Relaxed structures: Im-3m Na(100) on Fm-3m Rh(100)

2 cells of Na(100) on 5 of Rh(100), with [011] along [01-3]; the film is strained by +1.4% and +1.4% in the plane and −1.4% along its normal. The learned potential PET-MAD placed the film on the substrate, for up to three pairs of terminations. DFT then relaxed up to 6 Å on each side of the interface, with the rest of the substrate held and the rest of the film rigid, and the same atoms of each slab alone.

The interface (Na12Rh35), relaxed in r2SCAN+rVV10:
47
Lattice="2.6831 5.3662 0 -5.3662 2.6831 0 0 0 35.84" pbc="T T F"
Rh -5.361 2.68 6.662
Rh -2.678 2.68 6.662
Rh 0.005 2.68 6.662
Rh -2.678 5.363 6.662
Rh 0.005 5.363 6.662
Rh -1.34 1.339 8.47
Rh -4.023 4.022 8.47
Rh -1.34 4.022 8.47
Rh 1.343 4.022 8.47
Rh -1.34 6.706 8.47
Rh -5.366 2.683 10.363
Rh -2.683 2.683 10.363
Rh 0.001 2.683 10.363
Rh -2.683 5.366 10.363
Rh 0.001 5.366 10.363
Rh -1.342 1.342 12.258
Rh -4.025 4.025 12.258
Rh -1.342 4.025 12.258
Rh 1.342 4.025 12.258
Rh -1.342 6.708 12.258
Rh 0 -0.001 14.152
Rh -2.684 2.683 14.152
Rh 0 2.683 14.151
Rh -2.682 5.366 14.152
Rh 0.001 5.366 14.152
Rh -1.335 1.347 16.055
Rh -4.028 4.031 16.055
Rh -1.338 4.018 16.055
Rh 1.336 4.019 16.055
Rh -1.341 6.707 16.055
Rh -2.687 2.692 17.863
Rh 0.001 2.683 17.916
Rh -2.678 5.357 17.863
Rh 0.01 5.367 17.858
Rh 2.674 5.364 17.858
Na -4.152 3.73 20.204
Na -1.202 4.317 20.206
Na -1.865 1.399 20.252
Na 1.884 3.965 20.261
Na 0.012 2.678 23.224
Na -1.323 6.704 23.183
Na -2.668 4.019 25.356
Na 1.357 5.361 25.356
Na 0.003 2.663 27.408
Na -1.339 6.688 27.408
Na -2.68 4.009 29.468
Na 1.345 5.35 29.468

The strained slab of Im-3m Na(100) alone (Na12), relaxed in r2SCAN+rVV10:
12
Lattice="2.6831 5.3662 0 -5.3662 2.6831 0 0 0 24" pbc="T T F"
Na 0.02 2.676 6.643
Na -1.322 6.701 6.643
Na -2.664 4.019 8.779
Na 1.361 5.36 8.779
Na 0.019 2.676 10.879
Na -1.322 6.701 10.879
Na -2.664 4.018 13.027
Na 1.361 5.36 13.027
Na 0.007 2.662 15.079
Na -1.334 6.686 15.079
Na -2.676 4.007 17.139
Na 1.349 5.349 17.139
